Relaxed structures from a DFT study of a free-standing (011) film of 8 cation layers cut from polar orthorhombic (Pca21) Hf0.5Zr0.5O2; polar axis c, Hf and Zr in alternate planes, with 1 HF taken up on each face per 37 Å² cell

They can include metastable forms, forms that only their symmetry keeps from distorting, and reference structures, such as a clean host or a free molecule. Many lattices were held, and may come from another functional. Learned potentials proposed many of the starting structures, and made any amorphous part.

A film (2 F, 2 H, 8 Hf, 32 O and 8 Zr atoms), relaxed in r2SCAN+rVV10:
52
Lattice="5.2481 0 0 0.0182 7.1418 0 0 0 30.3" pbc="T T F"
F 5.187 6.68 6.989
H 3.08 4.508 8.084
O 1.394 1.713 8.74
O 4.095 1.672 8.724
Hf 0.156 0.055 8.823
O 3.581 4.506 8.905
O 0.965 5.197 9.081
Zr 0.152 3.288 9.223
O 4.02 6.845 10.334
Hf 2.822 1.599 10.357
O 1.381 0.046 10.624
Zr 2.446 5.345 10.627
O 1.666 3.313 10.816
O 4.382 2.918 10.895
O 3.776 5.093 12.252
Zr 5.053 7.005 12.341
O 3.269 1.06 12.389
O 1.18 5.347 12.383
Hf 0.132 3.543 12.593
O 0.685 1.562 12.889
O 4.088 3.317 14.104
Zr 2.462 1.669 14.215
O 1.498 3.557 14.188
Hf 2.781 5.182 14.153
O 4.463 6.501 14.254
O 1.816 6.867 14.659
O 3.725 1.517 15.862
O 1.119 1.753 15.981
Zr 5.054 3.369 16.115
O 3.297 4.66 16.064
Hf 0.073 7.106 16.058
O 0.665 5.147 16.411
O 3.968 6.88 17.616
Hf 2.674 1.595 17.737
O 1.314 0.005 17.811
Zr 2.354 5.301 17.781
O 4.398 2.808 17.947
O 1.686 3.31 18.157
O 3.742 5.02 19.304
O 1.139 5.319 19.629
Zr 4.942 6.955 19.604
O 3.196 1.058 19.658
Hf 0.044 3.473 19.795
O 0.623 1.524 20.136
Hf 2.707 5.084 21.092
O 3.827 3.297 21.187
O 4.29 6.355 21.386
Zr 2.36 1.749 21.456
O 1.351 3.547 21.453
O 1.703 6.76 21.894
H 0.752 6.635 22.099
F 2.82 1.697 23.311

A film (2 F, 2 H, 8 Hf, 32 O and 8 Zr atoms), relaxed in r2SCAN+rVV10:
52
Lattice="5.2481 0 0 0.0182 7.1418 0 0 0 31.1" pbc="T T F"
H 4.695 7.128 7.011
O 5.139 6.671 7.726
O 4.11 1.744 9.479
O 1.413 1.754 9.516
Hf 0.15 0.106 9.573
F 3.588 4.487 9.844
O 0.931 5.245 9.896
Zr 0.184 3.321 10.018
Hf 2.837 1.629 11.126
O 3.988 6.881 11.064
O 1.361 0.108 11.42
Zr 2.423 5.407 11.424
O 1.7 3.355 11.594
O 4.447 2.86 11.696
O 3.804 5.114 13.002
Zr 5.057 7.05 13.1
O 3.267 1.062 13.168
O 1.204 5.389 13.17
Hf 0.153 3.572 13.378
O 0.693 1.585 13.705
O 4.103 3.348 14.876
Hf 2.81 5.213 14.925
Zr 2.477 1.698 14.999
O 1.518 3.591 14.965
O 4.498 6.517 15.021
O 1.853 6.891 15.463
O 3.75 1.546 16.635
O 1.142 1.784 16.759
O 3.315 4.684 16.837
Hf 0.096 7.133 16.83
Zr 5.073 3.397 16.894
O 0.68 5.174 17.197
O 3.986 6.909 18.387
Hf 2.695 1.624 18.513
O 1.332 0.037 18.586
Zr 2.374 5.333 18.555
O 4.42 2.834 18.724
O 1.71 3.339 18.935
O 3.765 5.049 20.076
O 3.215 1.084 20.433
O 1.163 5.351 20.403
Zr 4.963 6.986 20.376
Hf 0.066 3.504 20.57
O 0.643 1.554 20.913
Hf 2.73 5.115 21.865
O 3.848 3.326 21.96
Zr 2.379 1.78 22.231
O 1.373 3.579 22.227
O 4.316 6.381 22.159
O 1.728 6.79 22.667
H 0.777 6.663 22.871
F 2.832 1.73 24.089

A film (2 F, 2 H, 8 Hf, 32 O and 8 Zr atoms), relaxed in r2SCAN+rVV10:
52
Lattice="5.2481 0 0 0.0182 7.1418 0 0 0 31" pbc="T T F"
H 0.289 6.161 6.99
O 5.193 6.781 7.631
O 4.128 1.75 9.421
O 1.436 1.764 9.447
Hf 0.176 0.115 9.495
F 3.606 4.486 9.765
O 0.952 5.237 9.809
Zr 0.198 3.316 9.958
O 3.996 6.875 10.984
Hf 2.852 1.628 11.054
O 1.362 0.105 11.331
Zr 2.437 5.405 11.347
O 1.713 3.355 11.53
O 4.454 2.862 11.635
O 3.818 5.114 12.93
Zr 5.066 7.048 13.023
O 3.273 1.051 13.094
O 1.219 5.393 13.095
Hf 0.168 3.574 13.309
O 0.704 1.582 13.631
O 4.116 3.344 14.805
Zr 2.489 1.695 14.926
O 1.533 3.59 14.892
Hf 2.824 5.212 14.853
O 4.513 6.514 14.947
O 1.868 6.889 15.393
O 3.762 1.544 16.564
O 1.153 1.781 16.685
Zr 5.085 3.394 16.825
O 3.328 4.683 16.765
Hf 0.107 7.13 16.757
O 0.692 5.171 17.125
O 3.999 6.907 18.315
Hf 2.707 1.62 18.441
O 1.343 0.033 18.514
Zr 2.386 5.329 18.482
O 4.431 2.83 18.654
O 1.72 3.336 18.86
O 3.777 5.046 20.003
O 1.175 5.346 20.332
Zr 4.976 6.982 20.303
O 3.226 1.081 20.361
Hf 0.079 3.5 20.499
O 0.655 1.55 20.84
Hf 2.742 5.111 21.793
O 3.86 3.323 21.887
O 4.327 6.378 22.086
Zr 2.394 1.774 22.158
O 1.386 3.573 22.156
O 1.738 6.785 22.598
H 0.787 6.659 22.799
F 2.867 1.719 24.01

A film (2 F, 2 H, 8 Hf, 32 O and 8 Zr atoms), relaxed in r2SCAN+rVV10:
52
Lattice="5.2481 0 0 0.0182 7.1418 0 0 0 30.1" pbc="T T F"
F 0.439 6.619 6.975
H 4.536 5.142 7.591
O 4.559 4.62 8.408
O 2.234 1.638 8.51
O 4.987 1.624 8.668
O 1.923 5.162 8.719
Hf 1.076 7.115 8.759
Zr 1.024 3.309 8.943
Hf 3.611 1.578 10.117
Zr 3.46 5.142 10.169
O 5.032 6.777 10.331
O 2.505 7.003 10.345
O 2.468 3.301 10.425
O 5.017 3.394 10.526
O 4.056 1.524 12.182
O 4.071 5.136 12.22
O 1.322 1.56 12.331
O 1.399 5.106 12.278
Zr 0.341 6.887 12.448
Hf 0.333 3.35 12.522
Zr 2.829 1.539 13.837
Hf 2.858 5.119 13.85
O 1.818 6.884 14.015
O 4.342 3.341 14.123
O 1.804 3.353 14.052
O 4.376 6.893 14.114
O 3.42 1.533 15.885
O 3.402 5.134 15.886
O 0.742 1.531 15.962
O 0.679 5.13 15.979
Hf 4.929 6.928 16.146
Zr 4.93 3.308 16.175
Hf 2.213 1.526 17.545
Zr 2.162 5.128 17.492
O 1.186 3.308 17.684
O 1.138 6.927 17.719
O 3.702 3.272 17.83
O 3.72 6.961 17.783
O 0.075 5.084 19.545
O 2.768 5.199 19.489
O 2.703 1.418 19.65
O 5.227 1.638 19.723
Zr 4.302 6.927 19.836
Hf 4.148 3.375 19.894
Hf 1.49 5.093 21.04
Zr 1.44 1.742 21.283
O 2.773 3.422 21.344
O 0.563 6.9 21.307
O 0.283 3.466 21.492
O 3.152 6.452 21.595
H 3.354 6.806 22.469
F 1.915 1.315 23.125
